Relaxed structures: I4/mmm In(110) on R-3c LaAlO3(01-12)

5 cells of In(110) on 2 of LaAlO3(01-12), with [3-31] along [2-201]; the film is strained by +2.2% and +1.3% in the plane and −3.0% along its normal. The learned potential PET-MAD placed the film on the substrate, for up to three pairs of terminations. DFT then relaxed up to 6 Å on each side of the interface, with the rest of the substrate held and the rest of the film rigid, and the same atoms of each slab alone.

The strained slab of I4/mmm In(110) alone (In25), relaxed in r2SCAN+rVV10:
25
Lattice="5.3394 5.3496 0 -5.3394 5.3496 0 0 0 22.4" pbc="T T F"
In 1.579 2.097 6.45
In -1.624 3.167 6.45
In 2.647 5.306 6.45
In -0.556 6.376 6.45
In 0.512 9.586 6.45
In -0.556 1.027 8.84
In 0.512 4.237 8.84
In -2.692 5.306 8.84
In 1.58 7.446 8.84
In -1.624 8.516 8.84
In 1.581 2.097 11.2
In -1.622 3.167 11.2
In 2.649 5.307 11.2
In -0.554 6.377 11.2
In 0.513 9.586 11.2
In -0.555 1.02 13.467
In 0.513 4.23 13.467
In -2.691 5.3 13.467
In 1.58 7.439 13.467
In -1.623 8.509 13.467
In 1.58 2.096 15.756
In -1.623 3.166 15.756
In 2.648 5.306 15.756
In -0.556 6.375 15.756
In 0.512 9.585 15.756
